Relaxed surfaces of CsTe4Zr12Ge12Sb8 (I4/mmm)

Miller indices refer to the conventional cell with roughly a = 3.8 Å, c = 111.6 Å. A slab's termination, or an adsorbate's site, needn't be the most stable one. Unless it was free, the lattice is the bulk crystal's, which may come from another functional.

A (1 1 10) slab (4 Cs, 48 Ge, 32 Sb, 16 Te and 48 Zr atoms), relaxed in r2SCAN+rVV10 with the first 62 atoms held:
148
Lattice="5.3773 0 0 0 58.195 0 0 0 27.4016" pbc="T T F"
Ge 1.344 18.929 11.612
Ge 4.033 18.929 11.612
Sb 2.689 13.478 11.7
Zr 2.689 48.549 11.736
Zr 2.689 3.233 12.031
Zr 0 26.284 11.977
Sb 0 15.338 12.141
Te 0 49.903 12.058
Ge 1.344 9.879 12.227
Ge 4.033 9.879 12.227
Sb 0 4.419 12.312
Zr 2.689 16.534 12.425
Zr 0 39.555 12.364
Sb 2.689 40.736 12.645
Ge 1.344 46.186 12.557
Ge 4.033 46.186 12.557
Cs 2.689 52.605 12.699
Ge 1.344 0.83 12.842
Ge 4.033 0.83 12.842
Sb 2.689 6.28 12.754
Zr 0 7.461 13.034
Zr 2.689 30.482 12.973
Sb 0 42.596 13.086
Ge 1.344 37.137 13.172
Ge 4.033 37.137 13.172
Sb 0 31.677 13.257
Te 0 55.308 13.341
Zr 0 20.732 13.422
Zr 2.689 43.783 13.368
Te 2.689 21.914 13.703
Sb 2.689 33.537 13.699
Zr 2.689 56.662 13.662
Ge 1.344 28.086 13.786
Ge 4.033 28.086 13.786
Zr 2.689 11.674 14.035
Zr 0 34.721 13.98
Ge 1.344 18.308 14.228
Ge 4.033 18.308 14.228
Sb 0 12.857 14.316
Te 0 24.48 14.312
Zr 0 47.928 14.352
Zr 0 2.612 14.646
Zr 2.689 25.663 14.593
Te 2.689 49.282 14.674
Ge 1.344 9.257 14.843
Ge 4.033 9.257 14.843
Sb 2.689 14.717 14.757
Sb 2.689 3.798 14.928
Zr 0 15.912 15.041
Zr 2.689 38.934 14.98
Ge 1.344 45.565 15.173
Ge 4.033 45.565 15.173
Sb 0 40.115 15.26
Cs 0 51.984 15.315
Sb 0 5.659 15.37
Ge 1.344 0.209 15.458
Ge 4.033 0.209 15.458
Zr 0 29.861 15.589
Zr 2.689 6.839 15.65
Sb 2.689 41.975 15.702
Ge 1.344 36.516 15.788
Ge 4.033 36.516 15.788
Te 2.689 22.78 8.082
Zr 0 21.828 8.512
Ge 1.344 29.281 8.736
Ge 4.034 29.281 8.736
Sb 0 13.936 8.851
Te 0 25.858 8.939
Zr 2.689 12.876 8.976
Ge 1.36 19.468 9.077
Ge 4.017 19.468 9.077
Te 2.689 50.176 9.066
Cs 0 53.314 9.239
Sb 2.689 4.712 9.351
Zr 0 48.973 9.416
Sb 2.689 16.108 9.463
Zr 2.689 26.927 9.457
Zr 0 3.834 9.616
Ge 1.384 10.421 9.697
Ge 3.994 10.421 9.697
Sb 2.689 31.763 9.791
Sb 0 41.109 9.763
Zr 0 17.076 9.866
Zr 2.689 40.139 9.937
Ge 1.337 46.697 9.976
Ge 4.04 46.697 9.976
Sb 0 7.052 10.057
Ge 1.313 1.378 10.299
Ge 4.064 1.378 10.299
Sb 2.689 43.371 10.405
Zr 2.689 8.028 10.461
Zr 0 31.064 10.463
Ge 1.384 37.674 10.641
Ge 3.994 37.674 10.641
Te 2.689 55.902 10.655
Zr 2.689 21.362 10.819
Zr 0 44.324 10.82
Sb 0 34.138 11.051
Zr 0 57.275 11.132
Te 0 22.619 11.155
Ge 1.352 28.671 11.236
Ge 4.025 28.671 11.236
Zr 0 12.315 11.37
Zr 2.689 35.315 11.442
Te 2.689 25.055 11.668
Sb 2.689 31.076 15.832
Te 2.689 54.631 15.895
Zr 2.689 20.129 15.956
Zr 0 43.124 16.049
Sb 0 32.934 16.305
Zr 0 56.045 16.268
Te 0 21.242 16.417
Ge 1.352 27.476 16.431
Ge 4.025 27.476 16.431
Zr 0 11.107 16.596
Zr 2.689 34.074 16.616
Ge 1.374 17.761 16.76
Ge 4.003 17.761 16.76
Zr 2.689 47.308 16.885
Sb 2.689 12.085 16.999
Zr 0 25.139 16.973
Zr 2.689 2.07 17.199
Te 2.689 24.156 17.341
Ge 1.313 8.72 17.38
Ge 4.064 8.72 17.38
Te 0 48.683 17.36
Zr 2.689 15.325 17.474
Sb 0 3.035 17.609
Sb 0 14.303 17.585
Zr 0 38.348 17.555
Ge 1.374 45.011 17.721
Ge 4.004 45.011 17.721
Sb 2.689 39.331 17.966
Ge 1.354 57.882 18.031
Ge 4.023 57.882 18.031
Zr 0 6.262 18.085
Zr 2.689 29.36 18.057
Sb 2.689 5.269 18.233
Ge 1.303 35.937 18.32
Ge 4.074 35.937 18.32
Zr 2.689 42.533 18.396
Zr 2.689 55.584 18.538
Sb 0 30.205 18.615
Sb 0 41.731 18.774
Cs 2.689 51.252 18.78
Te 0 54.395 18.921
Zr 0 33.461 19.044
Sb 2.689 32.419 19.133

A (110) slab (4 Cs, 48 Ge, 32 Sb, 16 Te and 48 Zr atoms), relaxed in r2SCAN+rVV10 with the first 62 atoms held:
148
Lattice="5.3773 0 0 -2.6886 56.621 0 0 0 27.1345" pbc="T T F"
Cs 2.689 0 12.223
Te 0 2.778 12.223
Zr 2.689 4.169 12.223
Zr 0 8.43 12.223
Sb 2.689 9.649 12.223
Sb 0 11.561 12.223
Zr 2.689 12.775 12.223
Zr 0 17.105 12.223
Sb 2.689 18.322 12.223
Sb 0 20.233 12.223
Zr 2.689 21.462 12.223
Zr 0 25.777 12.223
Te 2.689 26.992 12.223
Te 0 29.629 12.223
Zr 2.689 30.845 12.223
Zr 0 35.16 12.223
Sb 2.689 36.388 12.223
Sb 0 38.299 12.223
Zr 2.689 39.516 12.223
Zr 0 43.846 12.223
Sb 2.689 45.06 12.223
Sb 0 46.972 12.223
Zr 2.689 48.192 12.223
Zr 0 52.452 12.223
Te 2.689 53.843 12.223
Ge 1.344 6.279 13.567
Ge 4.033 6.279 13.567
Ge 1.344 14.941 13.567
Ge 4.033 14.941 13.567
Ge 1.344 23.605 13.567
Ge 4.033 23.605 13.567
Ge -1.344 33.016 13.567
Ge 1.344 33.016 13.567
Ge -1.344 41.68 13.567
Ge 1.344 41.68 13.567
Ge -1.344 50.342 13.567
Ge 1.344 50.342 13.567
Cs 0 0 14.912
Te 2.689 2.778 14.912
Zr 0 4.169 14.912
Zr 2.689 8.43 14.912
Sb 0 9.649 14.912
Sb 2.689 11.561 14.912
Zr 0 12.775 14.912
Zr 2.689 17.105 14.912
Sb 0 18.322 14.912
Sb 2.689 20.233 14.912
Zr 0 21.462 14.912
Zr 2.689 25.777 14.912
Te 0 26.992 14.912
Te 2.689 29.629 14.912
Zr 0 30.845 14.912
Zr 2.689 35.16 14.912
Sb 0 36.388 14.912
Sb 2.689 38.299 14.912
Zr 0 39.516 14.912
Zr 2.689 43.846 14.912
Sb 0 45.06 14.912
Sb 2.689 46.972 14.912
Zr 0 48.192 14.912
Zr 2.689 52.452 14.912
Te 0 53.843 14.912
Ge 1.334 6.333 8.404
Ge 4.044 6.333 8.404
Ge 1.342 14.986 8.43
Ge 4.035 14.986 8.43
Ge -1.341 33.034 8.39
Ge 1.341 33.034 8.39
Ge -1.342 41.719 8.43
Ge 1.342 41.719 8.43
Cs -2.689 56.612 8.696
Sb 0 35.727 8.907
Sb 0 9.029 8.956
Sb 0 17.804 9.079
Sb 0 44.537 9.071
Te 0 26.61 9.204
Te 0 53.539 9.242
Sb 2.689 20.401 9.332
Sb 2.689 47.129 9.33
Te 2.689 2.802 9.447
Sb 2.689 11.633 9.446
Te 2.689 29.756 9.372
Sb 2.689 38.355 9.451
Zr 0 4.256 9.61
Zr 2.689 8.461 9.598
Zr 0 12.818 9.586
Zr 2.689 17.142 9.604
Zr 0 30.91 9.621
Zr 2.689 35.164 9.634
Zr 0 39.551 9.588
Zr 2.689 43.877 9.605
Zr 0 21.433 9.703
Zr 0 48.152 9.696
Zr 2.689 25.727 9.786
Zr 2.689 52.408 9.819
Ge -1.358 50.315 10.822
Ge 1.358 50.315 10.822
Ge 1.331 23.6 10.869
Ge 4.046 23.6 10.869
Ge 1.349 6.284 10.963
Ge 4.028 6.284 10.963
Ge 1.334 14.923 10.953
Ge 4.043 14.923 10.953
Ge -1.342 33.011 10.956
Ge 1.342 33.011 10.956
Ge -1.333 41.66 10.953
Ge 1.333 41.66 10.953
Ge 1.348 23.598 16.173
Ge 4.03 23.598 16.173
Ge -1.349 50.329 16.171
Ge 1.349 50.329 16.171
Ge 1.361 6.322 16.322
Ge 4.016 6.322 16.322
Ge 1.343 14.926 16.252
Ge 4.034 14.926 16.252
Ge -1.336 33.038 16.273
Ge 1.336 33.038 16.273
Ge -1.347 41.662 16.253
Ge 1.347 41.662 16.253
Zr 2.689 4.22 17.311
Zr 2.689 30.902 17.345
Zr 2.689 12.721 17.449
Zr 0 17.099 17.421
Zr 0 43.83 17.42
Zr 0 8.499 17.461
Zr 2.689 21.406 17.516
Zr 0 25.687 17.518
Zr 0 35.22 17.459
Zr 2.689 39.457 17.455
Zr 2.689 48.105 17.542
Zr 0 52.349 17.53
Te 2.689 53.803 17.692
Sb 2.689 9.455 17.79
Sb 0 11.749 17.778
Sb 2.689 18.174 17.795
Te 2.689 26.841 17.765
Sb 2.689 36.204 17.777
Sb 0 38.459 17.757
Sb 2.689 44.903 17.797
Te 0 3.086 17.891
Te 0 30.013 17.926
Sb 0 20.813 18.15
Sb 0 47.547 18.163
Cs 2.689 0.006 18.414
Ge 1.338 23.547 18.723
Ge 4.039 23.547 18.723
Ge -1.332 50.255 18.717
Ge 1.332 50.255 18.717

A (116) slab (4 Cs, 48 Ge, 32 Sb, 16 Te and 48 Zr atoms), relaxed in r2SCAN+rVV10 with the first 54 atoms held:
148
Lattice="5.3773 0 0 0 57.1927 0 0 0 27.0271" pbc="T T F"
Sb 0 19.652 11.707
Zr 0 39.121 11.765
Te 2.689 1.992 11.907
Zr 2.689 20.868 11.88
Ge 1.344 50.029 11.961
Ge 4.033 50.029 11.961
Zr 0 3.369 12.103
Ge 1.344 32.497 12.179
Ge 4.033 32.497 12.179
Ge 1.344 14.223 12.292
Ge 4.033 14.223 12.292
Zr 2.689 43.408 12.376
Zr 0 25.14 12.489
Sb 0 44.61 12.547
Zr 2.689 7.587 12.704
Te 2.689 26.343 12.66
Sb 2.689 46.503 12.816
Sb 0 8.794 12.876
Te 0 28.954 13.032
Zr 0 47.71 12.988
Sb 2.689 10.687 13.146
Zr 2.689 30.157 13.204
Zr 0 11.889 13.317
Ge 1.344 41.074 13.401
Ge 4.033 41.074 13.401
Ge 1.344 22.8 13.514
Ge 4.033 22.8 13.514
Zr 2.689 51.928 13.589
Ge 1.344 5.268 13.732
Ge 4.033 5.268 13.732
Zr 0 34.429 13.812
Te 0 53.305 13.785
Zr 2.689 16.176 13.928
Sb 2.689 35.645 13.985
Sb 0 17.38 14.099
Cs 2.689 56.055 14.177
Sb 0 37.537 14.255
Sb 2.689 19.273 14.369
Zr 2.689 38.742 14.427
Zr 0 20.489 14.542
Te 0 1.612 14.569
Ge 1.344 49.649 14.623
Ge 4.033 49.649 14.623
Zr 2.689 2.99 14.765
Ge 1.344 32.118 14.841
Ge 4.033 32.118 14.841
Ge 1.344 13.844 14.953
Ge 4.033 13.844 14.953
Zr 0 43.029 15.037
Zr 2.689 24.761 15.151
Sb 2.689 44.23 15.209
Te 0 25.964 15.322
Zr 0 7.208 15.366
Sb 0 46.123 15.478
Cs 2.689 56.929 7.83
Te 0 53.726 8.14
Sb 2.691 36.19 8.404
Sb 5.306 17.929 8.47
Ge 1.708 23.283 8.465
Ge 1.355 6.045 8.622
Ge 4.024 6.044 8.624
Zr 2.688 52.571 8.644
Zr 0.002 35.268 8.686
Zr 2.628 16.969 8.804
Sb 2.731 20.404 8.829
Sb 0 38.535 8.768
Te 0 2.429 9.109
Zr 0.032 21.192 9.306
Zr 2.688 39.393 9.283
Ge 1.353 50.328 9.353
Ge 4.024 50.327 9.353
Zr 2.689 3.821 9.521
Sb 2.689 8.625 9.533
Te 0.024 26.408 9.634
Ge 1.314 32.851 9.601
Ge 4.068 32.853 9.605
Sb 2.69 44.673 9.589
Ge 1.359 14.542 9.714
Ge 3.96 14.565 9.724
Zr 0.001 43.785 9.891
Zr 2.726 25.406 9.976
Zr 0 7.973 10.113
Sb 5.376 47.018 10.072
Te 2.696 29.394 10.266
Sb 5.37 11.08 10.449
Zr 2.688 48.028 10.399
Zr 0.003 30.558 10.615
Zr 2.679 12.267 10.725
Ge 1.351 41.438 10.728
Ge 4.026 41.438 10.729
Ge 1.293 23.162 10.94
Ge 4.044 23.151 10.877
Zr 0 52.309 10.945
Zr 2.69 34.851 11.127
Ge 1.34 5.635 11.153
Ge 4.037 5.635 11.153
Zr 5.358 16.594 11.198
Te 2.689 53.751 11.189
Cs 0 56.458 11.165
Sb 0.001 36.017 11.359
Sb 2.665 17.773 11.456
Sb 2.689 37.9 11.647
Sb 2.688 8.432 15.491
Te 2.69 28.472 15.662
Zr 2.688 47.296 15.714
Sb 5.372 10.332 15.792
Zr 0.002 29.783 15.865
Zr 2.684 11.491 16.007
Ge 1.351 40.733 15.994
Ge 4.027 40.734 15.994
Ge 1.365 22.406 16.12
Ge 3.966 22.444 16.076
Zr 0 51.538 16.168
Zr 2.69 34.102 16.395
Ge 1.33 4.927 16.465
Ge 4.05 4.927 16.465
Zr 5.354 15.803 16.529
Te 2.689 52.94 16.516
Sb 0.001 35.247 16.684
Sb 2.66 16.835 16.842
Zr 0 38.415 16.997
Zr 0.001 2.708 17.147
Zr 2.73 20.115 17.093
Ge 1.311 49.322 17.205
Ge 4.066 49.322 17.205
Sb 0.05 19.192 17.356
Ge 1.348 31.825 17.42
Ge 4.034 31.825 17.42
Ge 1.296 13.506 17.526
Ge 4.06 13.498 17.534
Te 2.689 1.515 17.572
Zr 0.037 24.304 17.633
Sb 2.689 37.736 17.586
Zr 2.689 42.676 17.686
Cs 0 55.614 17.676
Zr 2.693 6.948 17.869
Sb 0.001 43.704 17.971
Zr 0 46.929 18.119
Te 2.712 25.228 18.232
Zr 2.693 29.537 18.212
Sb 0.005 7.804 18.365
Ge 4.592 21.762 18.428
Zr 5.364 11.087 18.471
Ge 1.33 40.372 18.516
Ge 4.046 40.373 18.516
Sb 2.689 46.031 18.477
Sb 2.674 10.097 18.687
Te 0.006 28.597 18.717

A (1 1 16) slab (5 Cs, 60 Ge, 40 Sb, 20 Te and 60 Zr atoms), relaxed in r2SCAN+rVV10 with the first 79 atoms held:
185
Lattice="5.3773 0 0 2.6886 60.5688 0 0 0 30.5002" pbc="T T F"
Sb 2.689 11.276 12.382
Zr 2.689 27.139 12.656
Cs 5.377 50.066 12.737
Zr 5.377 12.424 12.818
Sb 5.377 28.287 13.092
Te 5.377 21.014 13.205
Ge 1.344 24.658 13.151
Ge 4.033 24.658 13.151
Zr 5.377 36.215 13.227
Zr 5.377 58.901 13.217
Zr 2.689 22.151 13.637
Sb 2.689 60.041 13.65
Ge 4.033 33.712 13.714
Ge 6.722 33.712 13.714
Sb 2.689 37.349 13.658
Te 2.689 52.663 13.723
Ge 4.033 56.413 13.71
Ge 6.722 56.413 13.71
Zr 5.377 7.397 13.784
Sb 2.689 30.074 13.771
Zr 2.689 45.214 13.77
Sb 2.689 8.534 14.216
Zr 5.377 31.212 14.203
Zr 5.377 53.964 14.217
Sb 2.689 1.26 14.329
Ge 1.344 4.897 14.272
Ge 4.033 4.897 14.272
Sb 5.377 39.137 14.337
Ge 4.033 42.764 14.277
Ge 6.722 42.764 14.277
Te 5.377 46.515 14.264
Zr 2.689 16.458 14.35
Zr 5.377 2.394 14.76
Ge 1.344 13.95 14.836
Ge 4.033 13.95 14.836
Te 5.377 17.594 14.782
Zr 2.689 40.277 14.77
Sb 5.377 10.321 14.895
Zr 5.377 26.184 15.169
Zr 2.689 11.47 15.331
Cs 2.689 49.111 15.25
Sb 2.689 27.333 15.605
Te 2.689 20.06 15.718
Ge 1.344 23.704 15.665
Ge 4.033 23.704 15.665
Zr 2.689 35.26 15.74
Zr 2.689 57.946 15.73
Zr 5.377 21.196 16.15
Ge 4.033 32.758 16.228
Ge 6.722 32.758 16.228
Sb 5.377 36.394 16.171
Te 5.377 51.708 16.237
Ge 4.033 55.458 16.223
Ge 6.722 55.458 16.223
Sb 5.377 59.086 16.163
Zr 2.689 6.442 16.298
Sb 5.377 29.12 16.284
Zr 5.377 44.259 16.283
Sb 5.377 7.58 16.73
Zr 2.689 30.257 16.716
Zr 2.689 53.009 16.731
Sb 5.377 0.305 16.842
Ge 1.344 3.942 16.786
Ge 4.033 3.942 16.786
Ge 4.033 41.81 16.79
Ge 6.722 41.81 16.79
Te 2.689 45.56 16.777
Zr 5.377 15.503 16.864
Sb 2.689 38.182 16.85
Zr 2.689 1.439 17.273
Ge 1.344 12.996 17.349
Ge 4.033 12.996 17.349
Te 2.689 16.64 17.295
Zr 5.377 39.322 17.283
Sb 2.689 9.367 17.408
Zr 2.689 25.23 17.682
Zr 5.377 10.515 17.845
Cs 5.377 48.157 17.764
Sb 5.377 26.378 18.119
Zr 2.689 0.209 8.377
Sb 5.377 1.242 8.376
Te 2.689 54.714 8.646
Ge 4.086 58.272 8.754
Ge 6.669 58.272 8.754
Zr 5.377 9.25 8.935
Sb 2.689 10.281 8.933
Sb 2.689 3.407 9.193
Ge 1.304 6.729 9.299
Ge 4.074 6.729 9.299
Te 5.377 19.191 9.338
Zr 5.377 55.866 9.263
Cs 2.689 51.195 9.507
Zr 2.689 18.203 9.627
Zr 5.377 4.263 9.752
Sb 5.377 12.443 9.792
Ge 1.34 15.775 9.851
Ge 4.038 15.775 9.851
Zr 2.689 13.298 10.339
Zr 5.377 28.038 10.316
Sb 2.689 29.071 10.359
Te 2.689 22.05 10.593
Ge 1.299 25.54 10.682
Ge 4.078 25.54 10.682
Zr 2.689 59.896 10.675
Zr 2.689 37.107 10.878
Sb 5.377 38.102 10.881
Sb 2.689 0.46 11.155
Zr 2.689 8.371 11.233
Zr 5.377 23.091 11.203
Sb 5.377 31.252 11.18
Te 5.377 53.58 11.204
Ge 4.036 57.381 11.207
Ge 6.719 57.381 11.207
Ge 3.996 34.588 11.25
Ge 6.759 34.588 11.25
Te 2.689 47.301 11.353
Zr 5.377 45.958 11.516
Zr 2.689 54.905 11.647
Sb 5.377 9.529 11.72
Zr 2.689 32.117 11.715
Sb 2.689 40.265 11.746
Sb 5.377 2.204 11.807
Ge 1.334 5.85 11.758
Ge 4.043 5.85 11.758
Ge 4.042 43.636 11.775
Ge 6.713 43.636 11.775
Zr 5.377 17.404 11.852
Zr 2.689 3.351 12.2
Ge 1.358 14.909 12.316
Ge 4.02 14.909 12.316
Zr 5.377 41.156 12.305
Te 2.689 18.609 12.352
Te 5.377 19.045 18.149
Ge 1.331 22.745 18.184
Ge 4.046 22.745 18.184
Zr 5.377 57.067 18.195
Zr 5.377 34.304 18.301
Zr 2.689 20.25 18.649
Ge 4.023 31.804 18.742
Ge 6.731 31.804 18.742
Sb 2.689 35.45 18.693
Ge 4.042 54.587 18.725
Ge 6.713 54.587 18.725
Zr 5.377 5.537 18.786
Sb 2.689 28.125 18.78
Sb 2.689 57.957 18.754
Zr 2.689 43.318 18.853
Zr 5.377 52.265 18.984
Te 2.689 50.922 19.148
Ge 1.307 3.066 19.25
Ge 4.07 3.066 19.25
Sb 2.689 6.402 19.321
Zr 2.689 14.563 19.297
Zr 5.377 29.283 19.267
Sb 5.377 37.194 19.345
Ge 4.036 40.842 19.293
Ge 6.719 40.842 19.293
Te 5.377 44.643 19.296
Zr 5.377 0.547 19.623
Sb 5.377 60.121 19.619
Ge 1.389 12.114 19.818
Ge 3.988 12.114 19.818
Zr 2.689 38.326 19.825
Te 5.377 15.604 19.907
Sb 5.377 8.583 20.141
Zr 2.689 9.616 20.184
Zr 5.377 24.356 20.161
Ge 1.349 21.879 20.649
Ge 4.028 21.879 20.649
Sb 2.689 25.211 20.708
Zr 2.689 33.392 20.748
Zr 5.377 19.451 20.874
Cs 2.689 47.028 20.993
Te 2.689 18.463 21.162
Ge 1.385 30.925 21.201
Ge 3.992 30.925 21.201
Zr 5.377 42.357 21.238
Sb 5.377 34.247 21.307
Sb 5.377 27.373 21.568
Zr 2.689 28.404 21.566
Ge 4.086 39.951 21.746
Ge 6.669 39.951 21.746
Te 2.689 43.509 21.854
Sb 2.689 36.412 22.124
Zr 5.377 37.445 22.124
